Relaxed structures from a DFT study of gaseous WFCl; name: chlorofluorotungsten

They can include metastable forms and fragments. An ion may have rearranged or come apart. Learned potentials proposed many of the starting structures.

The neutral form of WFCl (1 Cl, 1 F and 1 W atoms, triplet), relaxed in ωB97X-D3(BJ):
3
pbc="F F F"
W -0.08 -0.088 -0.033
F -1.188 -1.482 -0.499
Cl 1.268 1.571 0.532

The cation of WFCl (1 Cl, 1 F and 1 W atoms, charge +1, quartet), relaxed in ωB97X-D3(BJ):
3
pbc="F F F"
W 0.075 -0.083 -0.36
F -1.182 -1.373 -0.395
Cl 1.108 1.456 0.755

The anion of WFCl (1 Cl, 1 F and 1 W atoms, charge -1, quartet), relaxed in ωB97X-D3(BJ):
3
pbc="F F F"
W -0.084 -0.105 -0.035
F -1.249 -1.568 -0.524
Cl 1.334 1.672 0.56
